Relaxed surfaces of Cs3AuBr (Ama2)

Miller indices refer to the conventional cell with roughly a = 5.2 Å, b = 26.8 Å, c = 8.9 Å. A slab's termination, or an adsorbate's site, needn't be the most stable one. Unless it was free, the lattice is the bulk crystal's, which may come from another functional.

A (010) slab (2 Au, 2 Br and 6 Cs atoms), relaxed in r2SCAN+rVV10:
10
Lattice="5.072 0 0 0 8.624 0 0 0 24.8649" pbc="T T F"
Cs 3.804 4.285 8.186
Cs 1.268 8.601 8.199
Br 1.268 2.898 10.221
Au 3.804 7.156 10.232
Cs 3.804 1.456 12.443
Cs 1.268 5.768 12.422
Au 1.268 2.844 14.633
Br 3.804 7.21 14.644
Cs 3.804 4.289 16.665
Cs 1.268 8.597 16.678

A (071) slab (8 Au, 8 Br and 24 Cs atoms), relaxed in r2SCAN+rVV10 with the first 27 atoms held:
40
Lattice="5.072 0 0 0 32.9914 0 0 0 34.5774" pbc="T T F"
Cs 1.268 4.026 12.638
Br 1.268 10.128 12.997
Cs 1.268 16.22 13.403
Au 1.268 0.489 13.493
Cs 1.268 29.999 14.182
Cs 3.804 7.955 14.415
Au 3.804 14.093 14.707
Br 3.804 4.443 15.199
Cs 3.804 20.145 15.153
Cs 3.804 0.96 15.944
Cs 1.268 11.916 16.119
Br 1.268 18.018 16.478
Cs 1.268 24.11 16.884
Au 1.268 8.379 16.975
Cs 1.268 4.898 17.663
Cs 3.804 15.845 17.896
Au 3.804 21.983 18.188
Cs 3.804 28.035 18.634
Br 3.804 12.334 18.68
Cs 3.804 8.85 19.425
Cs 1.268 19.806 19.601
Br 1.268 25.908 19.959
Cs 1.268 32 20.365
Au 1.268 16.269 20.456
Cs 1.268 12.788 21.144
Cs 3.804 23.735 21.377
Au 3.804 29.873 21.669
Cs 3.804 4.269 8.238
Br 1.268 2.287 9.488
Cs 1.268 8.346 9.902
Cs 3.804 0.062 10.923
Au 3.804 6.192 11.192
Cs 3.804 12.246 11.694
Br 3.804 29.857 11.984
Br 3.804 20.224 22.224
Cs 3.804 16.766 22.909
Cs 1.268 27.797 23.003
Au 1.268 24.278 23.945
Cs 1.268 20.83 24.643
Cs 3.804 24.856 26.4

A (051) slab (6 Au, 6 Br and 18 Cs atoms), relaxed in r2SCAN+rVV10 with the first 19 atoms held:
30
Lattice="5.072 0 0 0 25.3415 0 0 0 32.6567" pbc="T T F"
Cs 1.268 4.747 12.549
Cs 3.804 13.03 12.722
Au 1.268 1.125 12.911
Cs 1.268 22.924 13.114
Br 1.268 10.741 13.743
Cs 3.804 8.394 14.849
Cs 1.268 16.72 14.982
Br 3.804 4.808 15.143
Cs 3.804 1.255 15.402
Au 3.804 14.434 15.981
Cs 1.268 12.084 17.081
Cs 3.804 20.367 17.254
Au 1.268 8.462 17.443
Cs 1.268 4.92 17.647
Br 1.268 18.078 18.275
Cs 3.804 15.731 19.381
Cs 1.268 24.057 19.514
Br 3.804 12.145 19.675
Cs 3.804 8.592 19.935
Cs 3.804 5.585 8.216
Br 1.268 3.457 9.191
Cs 3.804 1.046 10.309
Cs 1.268 9.386 10.434
Br 3.804 23.082 10.915
Au 3.804 7.085 11.414
Au 3.804 21.741 20.438
Cs 1.268 19.524 21.552
Au 1.268 15.906 21.993
Cs 1.268 12.376 22.167
Cs 3.804 16.126 24.483

A (031) slab (6 Au, 6 Br and 18 Cs atoms), relaxed in r2SCAN+rVV10 with the first 15 atoms held:
30
Lattice="5.072 0 0 0 18.5661 0 0 0 34.6631" pbc="T T F"
Cs 3.804 1.721 14.101
Cs 3.804 13.794 14.376
Br 3.804 5.23 14.717
Br 1.268 11.326 14.807
Cs 3.804 8.78 15.307
Cs 1.268 4.727 17.172
Cs 1.268 16.821 17.468
Au 1.268 8.212 17.839
Au 3.804 14.36 17.879
Cs 1.268 11.812 18.373
Cs 3.804 7.73 20.287
Cs 3.804 1.237 20.562
Br 3.804 11.239 20.903
Br 1.268 17.334 20.994
Cs 3.804 14.788 21.493
Cs 3.804 7.844 8.197
Br 3.804 18.244 8.455
Br 1.268 5.546 8.628
Cs 3.804 2.963 9.162
Cs 1.268 17.303 10.451
Cs 1.268 10.965 11.275
Au 1.268 2.303 11.704
Au 3.804 8.46 11.652
Cs 1.268 5.884 12.204
Cs 1.268 10.749 23.373
Cs 1.268 4.285 23.93
Au 3.804 1.785 24.02
Au 1.268 14.247 24.049
Cs 1.268 17.896 24.507
Cs 3.804 13.848 26.532
